Relaxed structures from a DFT study of In on Al's site at the intrinsic stacking fault on (111) in AlN (F-43m)

They can include metastable forms, forms that only their symmetry keeps from distorting, and reference structures, such as a clean host or a free molecule. Many lattices were held, and may come from another functional. Learned potentials proposed many of the starting structures, and made any amorphous part.

A periodic cell with the fault and a point defect at one site (131 Al, 1 In and 132 N atoms), relaxed in r2SCAN:
264
Lattice="9.2651 -5.3492 0 0 10.6984 0 0 0 27.6933" pbc="T T T"
Al 4.633 -2.675 0.014
Al 7.72 -2.675 0.014
Al 0.001 0 0.012
Al 3.088 0 0.012
Al 6.176 0 0.011
Al 1.544 2.674 0.012
Al 4.632 2.674 0.012
Al 7.721 2.674 0.014
Al -0.001 5.349 0.014
Al 3.088 5.348 0.012
Al 6.177 5.349 0.014
Al 1.544 8.023 0.014
N 7.72 -2.674 1.906
N 0.002 0.001 1.903
N 3.088 0 1.904
N 6.174 0.001 1.903
N 9.264 0 1.906
N 1.544 2.674 1.904
N 4.632 2.674 1.904
N 7.721 2.675 1.907
N 3.088 5.347 1.903
N 6.177 5.349 1.907
N 1.544 8.023 1.907
N 4.632 8.023 1.907
Al 6.176 -3.566 2.535
Al 1.544 -0.892 2.53
Al 4.632 -0.892 2.53
Al 7.717 -0.89 2.529
Al 0 1.783 2.53
Al 3.088 1.783 2.53
Al 6.176 1.783 2.53
Al 1.544 4.457 2.53
Al 4.632 4.457 2.53
Al 7.724 4.46 2.529
Al -0.001 7.132 2.535
Al 3.088 7.128 2.529
N 6.176 -3.566 4.43
N 1.546 -0.892 4.422
N 4.63 -0.892 4.422
N 7.711 -0.887 4.419
N 0 1.785 4.422
N 3.088 1.783 4.423
N 6.175 1.785 4.422
N 1.542 4.456 4.422
N 4.633 4.456 4.422
N 7.729 4.463 4.42
N -0.001 7.132 4.43
N 3.088 7.122 4.42
Al 9.255 -1.778 5.038
Al 1.544 0.892 5.048
Al 4.631 0.892 5.048
Al 3.088 3.566 5.048
Al 6.186 3.572 5.038
Al 3.088 8.904 5.038
Al 7.724 -4.455 5.054
Al 6.172 -1.781 5.054
Al 7.717 0.894 5.054
Al 1.543 6.236 5.054
Al 4.632 6.236 5.054
Al 0.003 8.917 5.054
N 7.729 -4.451 6.948
N 6.166 -1.78 6.948
N 9.24 -1.769 6.921
N 1.548 0.894 6.945
N 4.628 0.894 6.945
N 7.712 0.899 6.948
N 3.088 3.561 6.945
N 6.2 3.58 6.921
N 1.542 6.23 6.948
N 4.634 6.23 6.948
N 0.01 8.919 6.948
N 3.088 8.887 6.921
Al 3.088 -0.034 7.537
Al 1.514 2.692 7.537
Al 4.662 2.692 7.538
Al 7.711 -2.667 7.573
Al 0.006 0.004 7.577
Al 6.17 0.004 7.577
Al 9.253 0.004 7.573
Al 7.729 2.682 7.573
Al 3.088 5.342 7.577
Al 6.187 5.353 7.573
Al 1.546 8.012 7.573
Al 4.63 8.012 7.573
N 3.088 -0.193 9.402
N 1.377 2.771 9.402
N 4.799 2.77 9.403
N 7.69 -2.663 9.469
N 0.008 0.004 9.475
N 6.169 0.004 9.475
N 9.239 0.02 9.469
N 7.751 2.687 9.469
N 3.088 5.34 9.475
N 6.202 5.369 9.469
N 1.539 7.991 9.469
N 4.637 7.991 9.469
Al 6.176 -3.566 10.103
Al 9.217 -3.559 10.097
Al 4.65 -0.936 10.097
Al 7.713 -0.887 10.101
In 3.088 1.783 10.102
Al 6.224 1.79 10.097
Al 1.514 4.495 10.097
Al 4.662 4.495 10.097
Al 7.728 4.462 10.101
Al 0 7.132 10.103
Al 3.088 7.123 10.101
Al 1.527 9.762 10.097
N 6.177 -3.566 11.999
N 4.636 -0.892 11.997
N 7.724 -0.893 11.998
N -0.001 1.78 11.997
N 6.178 1.78 11.997
N 1.547 4.46 11.997
N 4.631 4.46 11.997
N 7.72 4.456 11.998
N 0.001 7.132 11.999
N 3.089 7.134 11.998
N 1.542 9.807 11.997
N 3.089 1.783 12.209
Al 3.089 -1.78 12.627
Al 6.18 -1.785 12.629
Al 7.725 0.89 12.629
Al 0.003 3.564 12.627
Al 6.175 3.564 12.627
Al 9.263 3.564 12.629
Al 1.545 6.244 12.629
Al 4.633 6.244 12.629
Al 7.718 6.239 12.629
Al 1.522 0.878 12.67
Al 4.656 0.878 12.67
Al 3.089 3.592 12.671
N 3.089 -1.782 14.513
N 6.179 -1.785 14.512
N 1.529 0.882 14.545
N 4.649 0.882 14.545
N 7.724 0.891 14.512
N 0.002 3.565 14.513
N 3.089 3.584 14.545
N 6.176 3.565 14.513
N 1.544 6.242 14.513
N 4.634 6.242 14.512
N 7.72 6.24 14.512
N 0 8.913 14.512
Al 6.178 -3.567 15.131
Al 9.259 -3.566 15.142
Al 4.636 -0.899 15.142
Al 7.722 -0.892 15.131
Al 3.089 1.783 15.125
Al 6.185 1.784 15.142
Al 1.541 4.463 15.142
Al 4.638 4.463 15.142
Al 7.722 4.457 15.131
Al 0.001 7.132 15.131
Al 3.089 7.132 15.131
Al 1.542 9.8 15.142
N 6.178 -3.567 17.015
N 9.262 -3.564 17.022
N 4.633 -0.897 17.022
N 7.721 -0.891 17.015
N 3.089 1.783 17.014
N 6.182 1.785 17.022
N 1.541 4.459 17.022
N 4.638 4.459 17.022
N 7.723 4.458 17.015
N 0.001 7.132 17.015
N 3.089 7.13 17.015
N 1.545 9.802 17.022
Al 7.72 -4.458 17.635
Al 6.178 -1.785 17.635
Al 9.264 -1.782 17.637
Al 1.545 0.891 17.63
Al 4.633 0.891 17.63
Al 7.723 0.891 17.635
Al 3.089 3.565 17.63
Al 6.18 3.567 17.637
Al 1.545 6.242 17.635
Al 4.634 6.241 17.635
Al 0 8.914 17.635
Al 3.089 8.912 17.637
N 7.721 -4.458 19.527
N 6.178 -1.784 19.527
N 1.545 0.891 19.524
N 4.633 0.891 19.524
N 7.723 0.891 19.527
N 0 3.566 19.528
N 3.089 3.566 19.524
N 6.178 3.566 19.528
N 1.545 6.241 19.527
N 4.633 6.241 19.527
N 0 8.914 19.527
N 3.089 8.914 19.528
Al 4.634 -2.675 20.154
Al 7.722 -2.675 20.154
Al 0.001 0 20.151
Al 3.089 0 20.151
Al 6.177 0 20.151
Al 1.545 2.674 20.151
Al 4.633 2.674 20.151
Al 7.722 2.674 20.154
Al 0.001 5.349 20.154
Al 3.089 5.348 20.152
Al 6.177 5.349 20.154
Al 1.545 8.024 20.154
N 4.633 -2.675 22.046
N 7.721 -2.675 22.046
N 0 0 22.045
N 3.089 0 22.044
N 6.177 0 22.045
N 1.544 2.674 22.044
N 4.633 2.674 22.044
N 7.721 2.674 22.046
N 0.001 5.349 22.046
N 3.089 5.349 22.045
N 6.177 5.349 22.046
N 1.545 8.023 22.046
Al 6.177 -3.567 22.672
Al 1.545 -0.892 22.671
Al 4.633 -0.892 22.671
Al 7.721 -0.892 22.671
Al 0.001 1.783 22.671
Al 3.089 1.783 22.67
Al 6.177 1.783 22.671
Al 1.545 4.457 22.671
Al 4.633 4.457 22.671
Al 7.722 4.457 22.672
Al 0 7.132 22.672
Al 3.089 7.132 22.672
N 6.177 -3.566 24.564
N 1.545 -0.892 24.564
N 4.632 -0.892 24.564
N 7.721 -0.891 24.564
N 0 1.783 24.563
N 3.088 1.783 24.562
N 6.177 1.783 24.563
N 1.544 4.457 24.564
N 4.633 4.457 24.564
N 7.721 4.457 24.564
N 0 7.132 24.564
N 3.089 7.132 24.564
Al 7.721 -4.458 25.189
Al 3.088 -1.784 25.189
Al 6.177 -1.783 25.19
Al 1.544 0.891 25.188
Al 4.632 0.891 25.188
Al 7.721 0.892 25.189
Al 0 3.566 25.189
Al 3.088 3.565 25.188
Al 6.177 3.566 25.189
Al 1.544 6.24 25.19
Al 4.633 6.24 25.19
Al 0 8.915 25.189
N 7.721 -4.458 27.081
N 3.088 -1.784 27.082
N 6.176 -1.783 27.081
N 1.544 0.892 27.08
N 4.632 0.892 27.08
N 7.721 0.892 27.081
N -0.001 3.566 27.082
N 3.088 3.565 27.08
N 6.177 3.566 27.082
N 1.544 6.24 27.082
N 4.633 6.24 27.082
N 0 8.915 27.081

A periodic cell with the fault and a point defect at one site (131 Al, 1 In and 132 N atoms), relaxed in r2SCAN:
264
Lattice="9.2651 -5.3492 0 0 10.6984 0 0 0 27.6933" pbc="T T T"
Al 7.712 -2.667 0.009
Al 0.007 0.003 0.013
Al 6.17 0.003 0.013
Al 9.254 0.004 0.009
Al 7.73 2.682 0.009
Al 3.089 5.342 0.013
Al 6.188 5.353 0.009
Al 1.547 8.012 0.009
Al 4.63 8.012 0.009
N 3.089 -0.193 1.838
N 1.377 2.771 1.838
N 4.799 2.77 1.838
N 7.691 -2.663 1.905
N 0.008 0.004 1.911
N 6.169 0.004 1.911
N 9.24 0.02 1.905
N 7.751 2.686 1.905
N 3.089 5.34 1.911
N 6.202 5.369 1.905
N 1.539 7.992 1.905
N 4.638 7.992 1.905
Al 6.177 -3.566 2.54
Al 9.218 -3.56 2.534
Al 4.65 -0.936 2.534
Al 7.714 -0.888 2.537
In 3.089 1.783 2.54
Al 6.224 1.789 2.534
Al 1.515 4.495 2.534
Al 4.662 4.494 2.534
Al 7.728 4.462 2.537
Al 0 7.132 2.54
Al 3.088 7.124 2.537
Al 1.527 9.763 2.534
N 6.177 -3.566 4.437
N 4.636 -0.891 4.435
N 7.724 -0.893 4.434
N -0.001 1.779 4.435
N 6.178 1.779 4.435
N 1.547 4.46 4.435
N 4.63 4.46 4.435
N 7.718 4.456 4.434
N 0 7.132 4.437
N 3.088 7.135 4.434
N 1.541 9.808 4.435
N 3.089 1.783 4.645
Al 3.089 -1.78 5.062
Al 6.181 -1.785 5.066
Al 1.523 0.879 5.111
Al 4.654 0.879 5.111
Al 7.724 0.888 5.066
Al 0.003 3.564 5.062
Al 3.089 3.59 5.111
Al 6.174 3.564 5.062
Al 9.261 3.565 5.066
Al 1.545 6.245 5.066
Al 4.632 6.245 5.066
Al 7.718 6.237 5.066
N 3.089 -1.779 6.958
N 6.181 -1.784 6.96
N 1.53 0.883 6.997
N 4.647 0.883 6.997
N 7.724 0.888 6.96
N 0.004 3.564 6.958
N 3.089 3.583 6.997
N 6.173 3.564 6.958
N 9.261 3.565 6.96
N 1.546 6.244 6.96
N 4.631 6.244 6.96
N 7.718 6.237 6.96
Al 4.634 -2.671 7.586
Al 7.724 -2.678 7.586
Al 3.089 0 7.602
Al 6.188 -0.007 7.604
Al 1.544 2.674 7.602
Al 4.633 2.674 7.602
Al 7.718 2.672 7.586
Al 0.004 5.348 7.586
Al 6.173 5.348 7.586
Al 9.254 5.343 7.604
Al 3.088 5.361 7.604
Al 1.543 8.028 7.586
N 4.633 -2.672 9.48
N 7.723 -2.676 9.481
N 3.089 -0.001 9.493
N 6.183 -0.004 9.493
N 1.544 2.675 9.493
N 4.634 2.675 9.493
N 7.719 2.673 9.481
N 0.002 5.348 9.481
N 6.174 5.348 9.48
N 9.259 5.345 9.493
N 3.088 5.356 9.493
N 1.544 8.026 9.48
Al 6.177 -3.567 10.107
Al 4.635 -0.892 10.114
Al 7.726 -0.895 10.113
Al -0.001 1.781 10.114
Al 3.089 1.783 10.117
Al 6.178 1.781 10.114
Al 1.545 4.459 10.114
Al 4.632 4.459 10.114
Al 7.716 4.454 10.113
Al 0 7.132 10.107
Al 3.089 7.138 10.113
Al 1.542 9.807 10.114
N 6.177 -3.566 12
N 1.544 -0.892 12.006
N 4.634 -0.892 12.006
N 7.723 -0.893 12.004
N 0 1.782 12.005
N 3.089 1.783 12.008
N 6.178 1.782 12.006
N 1.544 4.458 12.005
N 4.633 4.458 12.005
N 7.719 4.456 12.004
N 0 7.132 12
N 3.089 7.135 12.004
Al 3.089 -1.782 12.631
Al 6.178 -1.784 12.629
Al 1.544 0.891 12.631
Al 4.633 0.891 12.631
Al 7.722 0.891 12.629
Al 0.001 3.565 12.631
Al 3.088 3.567 12.631
Al 6.176 3.565 12.631
Al 1.544 6.242 12.629
Al 4.633 6.242 12.629
Al 7.72 6.24 12.629
Al -0.001 8.914 12.629
N 7.721 -4.458 14.511
N 3.089 -1.783 14.512
N 6.177 -1.784 14.511
N 1.544 0.891 14.512
N 4.633 0.891 14.512
N 7.722 0.891 14.511
N 0.001 3.566 14.512
N 3.089 3.566 14.512
N 6.177 3.566 14.512
N 1.544 6.241 14.511
N 4.633 6.241 14.511
N 0 8.915 14.511
Al 6.177 -3.566 15.127
Al 1.544 -0.892 15.127
Al 4.633 -0.892 15.127
Al 7.721 -0.892 15.127
Al 0 1.782 15.127
Al 3.089 1.783 15.127
Al 6.177 1.783 15.127
Al 1.544 4.458 15.127
Al 4.633 4.458 15.127
Al 7.721 4.457 15.127
Al 0 7.132 15.127
Al 3.089 7.132 15.127
N 6.177 -3.566 17.009
N 1.544 -0.892 17.009
N 4.633 -0.892 17.009
N 7.721 -0.892 17.009
N 0 1.783 17.009
N 3.089 1.783 17.009
N 6.177 1.783 17.009
N 1.544 4.458 17.009
N 4.633 4.458 17.009
N 7.721 4.457 17.009
N 0 7.132 17.009
N 3.089 7.132 17.009
Al 7.721 -4.458 17.625
Al 3.089 -1.784 17.625
Al 6.177 -1.783 17.625
Al 1.544 0.891 17.624
Al 4.633 0.891 17.624
Al 7.721 0.891 17.625
Al 0 3.566 17.625
Al 3.089 3.566 17.624
Al 6.177 3.566 17.625
Al 1.544 6.241 17.625
Al 4.633 6.24 17.625
Al 0 8.915 17.625
N 7.721 -4.458 19.516
N 3.089 -1.784 19.517
N 6.177 -1.783 19.516
N 1.545 0.891 19.515
N 4.632 0.891 19.515
N 7.721 0.891 19.516
N 0 3.566 19.517
N 3.089 3.566 19.515
N 6.177 3.566 19.517
N 1.544 6.24 19.517
N 4.633 6.24 19.516
N 0 8.915 19.517
Al 4.633 -2.675 20.142
Al 7.721 -2.675 20.142
Al 0.001 0 20.14
Al 3.088 0 20.141
Al 6.176 0 20.14
Al 1.544 2.674 20.141
Al 4.633 2.674 20.141
Al 7.722 2.674 20.142
Al 0 5.349 20.142
Al 3.089 5.348 20.14
Al 6.177 5.349 20.142
Al 1.544 8.023 20.142
N 4.633 -2.676 22.035
N 7.72 -2.674 22.035
N 0.002 0.001 22.031
N 3.088 0 22.032
N 6.175 0.001 22.031
N 1.544 2.674 22.032
N 4.633 2.674 22.032
N 7.722 2.675 22.035
N -0.001 5.349 22.035
N 3.089 5.347 22.031
N 6.178 5.349 22.035
N 1.544 8.023 22.035
Al 6.177 -3.566 22.664
Al 1.545 -0.892 22.658
Al 4.632 -0.892 22.658
Al 7.718 -0.89 22.657
Al 0.001 1.783 22.658
Al 3.088 1.783 22.658
Al 6.176 1.783 22.658
Al 1.544 4.457 22.658
Al 4.633 4.457 22.658
Al 7.725 4.459 22.657
Al 0 7.132 22.664
Al 3.089 7.128 22.657
N 7.712 -0.887 24.548
N 7.73 4.462 24.548
N 3.089 7.122 24.548
N 6.177 -3.566 24.559
N 1.546 -0.892 24.55
N 4.63 -0.892 24.55
N 0.001 1.785 24.55
N 3.088 1.783 24.55
N 6.176 1.785 24.55
N 1.543 4.455 24.55
N 4.634 4.455 24.55
N 0 7.132 24.559
Al 7.725 -4.455 25.182
Al 6.173 -1.781 25.182
Al 9.256 -1.778 25.166
Al 1.545 0.891 25.176
Al 4.632 0.892 25.176
Al 7.717 0.894 25.182
Al 3.089 3.565 25.176
Al 6.186 3.571 25.167
Al 1.544 6.236 25.182
Al 4.633 6.236 25.182
Al 0.004 8.917 25.182
Al 3.088 8.904 25.167
N 9.241 -1.769 27.05
N 6.201 3.58 27.05
N 3.088 8.887 27.05
N 7.729 -4.451 27.077
N 6.167 -1.78 27.077
N 1.549 0.894 27.073
N 4.628 0.894 27.073
N 7.713 0.898 27.077
N 3.089 3.561 27.073
N 1.542 6.23 27.077
N 4.635 6.23 27.077
N 0.01 8.919 27.077
Al 3.089 -0.035 27.666
Al 1.515 2.691 27.666
Al 4.662 2.691 27.666

A periodic cell with the fault and a point defect at one site (131 Al, 1 In and 132 N atoms), relaxed in r2SCAN:
264
Lattice="9.2651 -5.3492 0 0 10.6984 0 0 0 27.6933" pbc="T T T"
Al 4.626 -2.67 0.015
Al 7.692 -2.637 0.011
In 0 0.001 0.013
Al 3.137 0.007 0.011
Al 6.178 0.001 0.018
Al 7.705 2.631 0.011
Al 1.575 2.712 0.011
Al 4.641 2.68 0.015
Al 0.001 5.34 0.015
Al 3.089 5.35 0.018
Al 6.131 5.356 0.012
Al 1.563 7.98 0.011
N 4.637 -2.676 1.913
N 7.725 -2.672 1.912
N 3.092 -0.003 1.912
N 6.179 0 1.916
N 1.544 2.677 1.912
N 4.632 2.674 1.913
N 7.72 2.676 1.912
N 3.09 5.35 1.916
N 6.178 5.346 1.912
N 0.002 5.352 1.913
N 1.55 8.025 1.912
N 0.002 0 2.118
Al 6.182 -3.568 2.541
Al 4.638 -0.894 2.545
Al 7.724 -0.887 2.545
Al 3.088 1.782 2.541
Al 6.175 1.782 2.544
Al 1.545 4.462 2.544
Al 4.632 4.455 2.545
Al 0.002 7.136 2.54
Al 3.094 7.131 2.544
Al 1.567 -0.903 2.586
Al 0.002 1.807 2.585
Al 7.702 4.446 2.585
N 6.182 -3.568 4.436
N 4.638 -0.894 4.439
N 7.724 -0.887 4.439
N 3.088 1.782 4.436
N 6.175 1.783 4.439
N 1.545 4.462 4.439
N 4.632 4.455 4.439
N 0.002 7.136 4.436
N 3.095 7.132 4.439
N 1.561 -0.899 4.472
N 0.002 1.8 4.471
N 7.709 4.45 4.472
Al 7.723 -4.457 5.077
Al 3.101 -1.788 5.08
Al 6.183 -1.784 5.065
Al 1.546 0.892 5.077
Al 4.632 0.889 5.065
Al 7.723 0.896 5.065
Al 0.002 3.578 5.08
Al 3.087 3.565 5.065
Al 6.169 3.561 5.08
Al 1.548 6.245 5.065
Al 4.638 6.239 5.065
Al 0.003 8.916 5.077
N 7.723 -4.457 6.969
N 3.096 -1.786 6.97
N 6.181 -1.784 6.959
N 1.547 0.892 6.969
N 4.633 0.89 6.959
N 7.723 0.894 6.959
N 0.002 3.573 6.97
N 3.088 3.566 6.959
N 6.173 3.563 6.97
N 1.547 6.243 6.959
N 4.637 6.239 6.959
N 0.002 8.915 6.969
Al 4.639 -2.677 7.59
Al 7.724 -2.673 7.591
Al 0.002 0 7.593
Al 3.091 -0.001 7.591
Al 6.179 0 7.585
Al 1.545 2.676 7.591
Al 4.63 2.672 7.59
Al 7.722 2.675 7.591
Al 3.091 5.349 7.585
Al 6.179 5.348 7.591
Al 0.002 5.355 7.59
Al 1.548 8.025 7.591
N 4.637 -2.676 9.483
N 7.723 -2.674 9.483
N 0.002 0 9.485
N 3.091 0 9.483
N 6.178 0 9.479
N 1.546 2.675 9.483
N 4.632 2.673 9.482
N 7.722 2.675 9.483
N 3.09 5.349 9.479
N 6.178 5.349 9.483
N 0.002 5.352 9.482
N 1.547 8.024 9.483
Al 6.18 -3.567 10.11
Al 1.546 -0.892 10.11
Al 4.635 -0.892 10.108
Al 7.723 -0.89 10.107
Al 0.002 1.784 10.11
Al 3.089 1.782 10.11
Al 6.177 1.783 10.108
Al 1.546 4.459 10.107
Al 4.633 4.457 10.107
Al 7.722 4.458 10.11
Al 0.002 7.134 10.11
Al 3.091 7.132 10.108
N 6.178 -3.566 12.001
N 1.545 -0.892 12.002
N 4.634 -0.892 12
N 7.721 -0.891 12
N 0.001 1.783 12.002
N 3.089 1.783 12.001
N 6.177 1.783 12
N 1.545 4.458 12
N 4.633 4.457 12
N 7.721 4.458 12.002
N 0.001 7.133 12.001
N 3.089 7.132 12
Al 7.721 -4.458 12.627
Al 3.09 -1.783 12.626
Al 6.178 -1.783 12.626
Al 1.545 0.892 12.627
Al 4.633 0.891 12.626
Al 7.721 0.892 12.626
Al 0.001 3.567 12.626
Al 3.089 3.566 12.626
Al 6.177 3.566 12.626
Al 1.545 6.241 12.626
Al 4.633 6.24 12.626
Al 0.001 8.915 12.627
N 7.72 -4.458 14.509
N 3.088 -1.783 14.509
N 6.176 -1.783 14.508
N 1.544 0.892 14.509
N 4.632 0.891 14.509
N 7.72 0.892 14.508
N 0 3.566 14.509
N 3.088 3.566 14.508
N 6.176 3.566 14.509
N 1.544 6.241 14.508
N 4.632 6.24 14.508
N 0 8.915 14.509
Al 6.176 -3.566 15.125
Al 1.544 -0.892 15.124
Al 4.632 -0.892 15.125
Al 7.72 -0.891 15.125
Al 0 1.783 15.124
Al 3.088 1.783 15.125
Al 6.176 1.783 15.125
Al 1.544 4.458 15.125
Al 4.632 4.458 15.125
Al 7.72 4.458 15.124
Al 0 7.132 15.125
Al 3.088 7.132 15.125
N 6.175 -3.566 17.007
N 9.264 -3.566 17.006
N 1.543 -0.891 17.006
N 4.631 -0.891 17.007
N 7.719 -0.892 17.007
N 3.087 1.783 17.007
N 6.175 1.783 17.007
N 9.264 1.783 17.007
N 1.543 4.457 17.007
N 4.631 4.458 17.007
N 7.72 4.458 17.006
N 3.087 7.132 17.007
Al 7.72 -4.458 17.621
Al 3.086 -1.783 17.621
Al 6.175 -1.783 17.623
Al 9.264 -1.784 17.621
Al 1.543 0.891 17.621
Al 4.632 0.891 17.623
Al 7.719 0.891 17.623
Al 3.087 3.566 17.623
Al 6.176 3.566 17.621
Al 9.264 3.566 17.621
Al 1.543 6.24 17.623
Al 4.631 6.241 17.623
N 7.719 -4.458 19.513
N 3.085 -1.782 19.512
N 6.174 -1.783 19.515
N 9.263 -1.785 19.512
N 1.543 0.892 19.513
N 4.632 0.892 19.515
N 7.719 0.891 19.515
N 3.088 3.566 19.515
N 6.177 3.567 19.512
N 9.264 3.566 19.513
N 1.543 6.24 19.515
N 4.63 6.241 19.515
Al 9.263 -5.349 20.137
Al 4.627 -2.673 20.138
Al 7.719 -2.675 20.138
Al 3.086 0 20.138
Al 6.175 0 20.143
Al 9.264 -0.004 20.138
Al 1.543 2.674 20.138
Al 4.634 2.677 20.138
Al 7.72 2.675 20.138
Al 3.087 5.349 20.143
Al 6.175 5.349 20.138
Al 1.542 8.024 20.138
N 9.264 -5.349 22.029
N 4.623 -2.669 22.028
N 7.719 -2.676 22.03
N 3.086 0.002 22.03
N 6.176 0 22.037
N 9.264 -0.01 22.028
N 1.544 2.673 22.03
N 4.64 2.68 22.028
N 7.722 2.674 22.03
N 3.087 5.349 22.037
N 6.177 5.351 22.03
N 1.541 8.024 22.03
Al 6.166 -3.56 22.645
Al 3.097 1.789 22.645
Al 9.264 1.772 22.645
Al 9.264 -3.567 22.654
Al 1.543 -0.891 22.654
Al 4.628 -0.889 22.661
Al 7.719 -0.896 22.662
Al 6.18 1.785 22.661
Al 1.544 4.453 22.661
Al 4.635 4.46 22.661
Al 7.72 4.458 22.654
Al 3.083 7.134 22.661
N 6.151 -3.551 24.528
N 3.113 1.798 24.528
N 0 7.103 24.528
N 1.54 -0.889 24.551
N 4.624 -0.884 24.556
N 7.719 -0.902 24.556
N 0 1.778 24.551
N 6.187 1.787 24.556
N 1.546 4.447 24.556
N 4.641 4.465 24.556
N 7.725 4.46 24.551
N 3.078 7.136 24.556
Al 7.691 -4.44 25.143
Al 1.574 0.909 25.143
Al 0 8.881 25.144
Al 3.082 -1.779 25.185
Al 6.165 -1.779 25.181
Al 4.642 0.9 25.181
Al 7.723 0.88 25.181
Al 0 3.558 25.185
Al 3.1 3.57 25.181
Al 6.184 3.57 25.185
Al 1.542 6.229 25.181
Al 4.624 6.249 25.182
N 7.554 -4.36 27.008
N 1.713 0.988 27.009
N 0.001 8.722 27.008
N 3.082 -1.778 27.083
N 6.152 -1.762 27.078
N 4.664 0.904 27.078
N 7.717 0.859 27.078
N 0.001 3.557 27.083
N 3.115 3.587 27.078
N 6.186 3.571 27.083
N 1.55 6.209 27.077
N 4.603 6.253 27.078
